Relaxed structures: Sc2RuZn2

Films of Sc2RuZn2 with (101) faces were cut to different thicknesses. Each has the bulk's composition, and bare surfaces. Indices refer to the conventional cell of the ordered crystal (I4/mmm). The in-plane lattice was held at the bulk's, and all atoms relaxed.

The (101) surface of Sc2RuZn2 (I4/mmm), 6.3 Å film, relaxed in r2SCAN:
10
Lattice="3.234 0 0 -1.617 8.2576 0 0 0 18.7034" pbc="T T F"
Sc 0 7.332 6.774
Zn 0 4.459 7.242
Sc 1.617 2.317 8.158
Ru 0 0.16 8.303
Zn 1.617 5.91 8.763
Zn 0 4.253 9.94
Ru 0 1.746 10.4
Sc 0 7.846 10.545
Zn 1.617 5.704 11.462
Sc 1.617 2.831 11.929

The (101) surface of Sc2RuZn2 (I4/mmm), 6.3 Å film, relaxed in PBEsol:
10
Lattice="3.2083 0 0 -1.6041 8.1857 0 0 0 18.7034" pbc="T T F"
Sc 0 7.258 6.77
Zn 0 4.398 7.21
Sc 1.604 2.307 8.214
Ru 0 0.151 8.297
Zn 1.604 5.842 8.75
Zn 0 4.233 9.953
Ru 0 1.738 10.407
Sc 0 7.767 10.489
Zn 1.604 5.677 11.494
Sc 1.604 2.817 11.933

The (101) surface of Sc2RuZn2 (I4/mmm), 9.4 Å film, relaxed in r2SCAN:
15
Lattice="3.234 0 0 -1.617 8.2576 0 0 0 21.8502" pbc="T T F"
Sc 0 7.339 6.48
Zn 0 3.999 7.178
Ru 0 0.35 7.887
Zn 1.617 5.728 8.213
Sc 1.617 2.293 8.862
Sc 0 7.622 9.814
Zn 0 4.616 10.02
Ru 0 1.27 10.925
Zn 1.617 6.182 11.83
Sc 1.617 3.177 12.036
Sc 1.617 0.247 12.989
Zn 0 5.07 13.637
Ru 0 2.191 13.963
Zn 1.617 6.799 14.672
Sc 1.617 3.459 15.37

The (101) surface of Sc2RuZn2 (I4/mmm), 9.4 Å film, relaxed in PBEsol:
15
Lattice="3.2083 0 0 -1.6041 8.1857 0 0 0 21.8502" pbc="T T F"
Sc 0 7.275 6.507
Zn 0 3.946 7.184
Ru 0 0.342 7.922
Zn 1.604 5.684 8.235
Sc 1.604 2.273 8.882
Sc 0 7.547 9.832
Zn 0 4.572 10.024
Ru 0 1.259 10.925
Zn 1.604 6.132 11.826
Sc 1.604 3.158 12.018
Sc 1.604 0.246 12.968
Zn 0 5.021 13.616
Ru 0 2.177 13.928
Zn 1.604 6.759 14.666
Sc 1.604 3.429 15.343

The (101) surface of Sc2RuZn2 (I4/mmm), 12.6 Å film, relaxed in r2SCAN:
20
Lattice="3.234 0 0 -1.617 8.2576 0 0 0 24.9969" pbc="T T F"
Sc 0 7.433 6.457
Zn 0 3.927 7.207
Ru 0 0.488 7.827
Zn 1.617 5.72 8.197
Sc 1.617 2.359 8.92
Sc 0 7.682 9.696
Zn 0 4.62 10.108
Ru 0 1.261 10.925
Zn 1.617 6.168 11.596
Sc 1.617 3.061 12.135
Sc 1.617 0.116 12.862
Zn 0 5.266 13.401
Ru 0 1.915 14.072
Zn 1.617 6.814 14.889
Sc 1.617 3.752 15.301
Sc 1.617 0.817 16.077
Zn 0 5.714 16.8
Ru 0 2.689 17.17
Zn 1.617 7.506 17.79
Sc 1.617 4.001 18.54

The (101) surface of Sc2RuZn2 (I4/mmm), 12.6 Å film, relaxed in PBEsol:
20
Lattice="3.2083 0 0 -1.6041 8.1857 0 0 0 24.9969" pbc="T T F"
Sc 0 7.394 6.508
Zn 0 3.768 7.186
Ru 0 0.54 7.858
Zn 1.604 5.611 8.185
Sc 1.604 2.355 8.991
Sc 0 7.601 9.69
Zn 0 4.59 10.126
Ru 0 1.228 10.943
Zn 1.604 6.13 11.599
Sc 1.604 3.04 12.14
Sc 1.604 0.108 12.857
Zn 0 5.205 13.398
Ru 0 1.921 14.054
Zn 1.604 6.745 14.871
Sc 1.604 3.733 15.307
Sc 1.604 0.793 16.006
Zn 0 5.723 16.812
Ru 0 2.608 17.139
Zn 1.604 7.566 17.811
Sc 1.604 3.94 18.489
